Relaxed surfaces of Sm2Ti2O7 (P21)

Miller indices refer to the conventional cell with roughly a = 7.6 Å, b = 5.4 Å, c = 13.1 Å, beta = 98.4°. A slab's termination, or an adsorbate's site, needn't be the most stable one. Unless it was free, the lattice is the bulk crystal's, which may come from another functional.

A (001) slab with OH added as an adsorbate (1 H, 29 O, 8 Sm and 8 Ti atoms, net moment 1 μB), relaxed in r2SCAN with the first 32 atoms held:
46
Lattice="5.4203 0 0 0 7.593 0 0 0 26.9416" pbc="T T F"
O 1.597 0.79 6.656
O 1.598 4.927 6.656
Sm 2.674 2.858 6.911
O 4.225 1.185 7.036
O 4.225 4.532 7.036
Sm 3.011 6.655 7.514
Ti 0.318 0.99 7.938
Ti 0.318 4.727 7.938
O 5.409 6.655 8.245
O 0.904 2.858 8.273
O 2.224 0.457 9.293
O 2.224 5.26 9.293
O 4.981 1.142 9.857
O 4.981 4.575 9.857
Sm 0.635 6.655 10.591
Ti 3.278 0.948 10.708
Ti 3.278 4.769 10.708
O 2.902 2.858 10.773
Sm 0.544 2.859 11.049
O 3.79 6.655 11.095
O 1.796 0.619 11.967
O 1.796 5.098 11.967
O 4.507 1.301 12.475
O 4.507 4.416 12.475
O 1.08 2.858 13.347
Sm 3.255 6.655 13.393
Ti 0.568 0.972 13.734
Ti 0.568 4.744 13.734
O 0.192 6.655 13.669
Sm 3.346 2.858 13.851
O 2.271 0.778 14.585
O 2.271 4.938 14.585
O 4.926 1.468 15.135
O 4.935 4.253 15.149
O 2.683 2.866 16.183
O 3.624 6.648 16.228
Ti 3.033 0.922 16.51
Ti 2.992 4.811 16.464
Sm 0.333 2.812 16.915
O 1.52 0.735 17.418
O 1.527 5.004 17.401
Sm 5.354 6.671 17.726
O 4.306 1.181 17.773
O 4.319 4.497 17.768
O 4.508 5.725 19.64
H 3.625 5.384 19.817

A (001) slab (28 O, 8 Sm and 8 Ti atoms), relaxed in r2SCAN with the first 32 atoms held:
44
Lattice="5.4203 0 0 0 7.593 0 0 0 26.9416" pbc="T T F"
O 1.597 0.79 6.656
O 1.598 4.927 6.656
Sm 2.674 2.858 6.911
O 4.225 1.185 7.036
O 4.225 4.532 7.036
Sm 3.011 6.655 7.514
Ti 0.318 0.99 7.938
Ti 0.318 4.727 7.938
O 5.409 6.655 8.245
O 0.904 2.858 8.273
O 2.224 0.457 9.293
O 2.224 5.26 9.293
O 4.981 1.142 9.857
O 4.981 4.575 9.857
Sm 0.635 6.655 10.591
Ti 3.278 0.948 10.708
Ti 3.278 4.769 10.708
O 2.902 2.858 10.773
Sm 0.544 2.859 11.049
O 3.79 6.655 11.095
O 1.796 0.619 11.967
O 1.796 5.098 11.967
O 4.507 1.301 12.475
O 4.507 4.416 12.475
O 1.08 2.858 13.347
Sm 3.255 6.655 13.393
Ti 0.568 0.972 13.734
Ti 0.568 4.744 13.734
O 0.192 6.655 13.669
Sm 3.346 2.858 13.851
O 2.271 0.778 14.585
O 2.271 4.938 14.585
O 4.934 1.466 15.147
O 4.934 4.251 15.148
O 2.692 2.858 16.195
O 3.618 6.655 16.168
Ti 3.024 0.93 16.503
Ti 3.024 4.787 16.503
Sm 0.297 2.858 16.924
O 1.512 0.731 17.404
O 1.512 4.986 17.405
Sm 5.377 6.655 17.542
O 4.304 1.131 17.785
O 4.304 4.585 17.785

A (001) slab (28 O, 8 Sm and 8 Ti atoms), relaxed in HSE06+D4 with the first 32 atoms held:
44
Lattice="5.4203 0 0 0 7.593 0 0 0 26.9416" pbc="T T F"
O 1.597 0.79 6.656
O 1.598 4.927 6.656
Sm 2.674 2.858 6.911
O 4.225 1.185 7.036
O 4.225 4.532 7.036
Sm 3.011 6.655 7.514
Ti 0.318 0.99 7.938
Ti 0.318 4.727 7.938
O 5.409 6.655 8.245
O 0.904 2.858 8.273
O 2.224 0.457 9.293
O 2.224 5.26 9.293
O 4.981 1.142 9.857
O 4.981 4.575 9.857
Sm 0.635 6.655 10.591
Ti 3.278 0.948 10.708
Ti 3.278 4.769 10.708
O 2.902 2.858 10.773
Sm 0.544 2.859 11.049
O 3.79 6.655 11.095
O 1.796 0.619 11.967
O 1.796 5.098 11.967
O 4.507 1.301 12.475
O 4.507 4.416 12.475
O 1.08 2.858 13.347
Sm 3.255 6.655 13.393
Ti 0.568 0.972 13.734
Ti 0.568 4.744 13.734
O 0.192 6.655 13.669
Sm 3.346 2.858 13.851
O 2.271 0.778 14.585
O 2.271 4.938 14.585
O 4.941 1.462 15.124
O 4.941 4.254 15.124
O 3.591 6.655 16.146
O 2.705 2.858 16.177
Ti 3.017 0.931 16.481
Ti 3.017 4.786 16.481
Sm 0.295 2.858 16.9
O 1.514 0.743 17.374
O 1.514 4.973 17.374
Sm 5.39 6.655 17.451
O 4.308 1.12 17.735
O 4.308 4.597 17.735

A (001) slab with OH added as an adsorbate (1 H, 29 O, 8 Sm and 8 Ti atoms, net moment 1 μB), relaxed in HSE06+D4 with the first 32 atoms held:
46
Lattice="5.4203 0 0 0 7.593 0 0 0 26.9416" pbc="T T F"
O 1.597 0.79 6.656
O 1.598 4.927 6.656
Sm 2.674 2.858 6.911
O 4.225 1.185 7.036
O 4.225 4.532 7.036
Sm 3.011 6.655 7.514
Ti 0.318 0.99 7.938
Ti 0.318 4.727 7.938
O 5.409 6.655 8.245
O 0.904 2.858 8.273
O 2.224 0.457 9.293
O 2.224 5.26 9.293
O 4.981 1.142 9.857
O 4.981 4.575 9.857
Sm 0.635 6.655 10.591
Ti 3.278 0.948 10.708
Ti 3.278 4.769 10.708
O 2.902 2.858 10.773
Sm 0.544 2.859 11.049
O 3.79 6.655 11.095
O 1.796 0.619 11.967
O 1.796 5.098 11.967
O 4.507 1.301 12.475
O 4.507 4.416 12.475
O 1.08 2.858 13.347
Sm 3.255 6.655 13.393
Ti 0.568 0.972 13.734
Ti 0.568 4.744 13.734
O 0.192 6.655 13.669
Sm 3.346 2.858 13.851
O 2.271 0.778 14.585
O 2.271 4.938 14.585
O 4.932 1.468 15.113
O 4.939 4.255 15.124
O 2.691 2.87 16.165
O 3.613 6.652 16.205
Ti 2.996 4.812 16.443
Ti 3.032 0.927 16.485
Sm 0.339 2.819 16.885
O 1.528 0.744 17.383
O 1.539 5.005 17.365
Sm 5.369 6.675 17.65
O 4.316 1.175 17.722
O 4.329 4.511 17.728
O 4.511 5.696 19.554
H 3.611 5.396 19.71
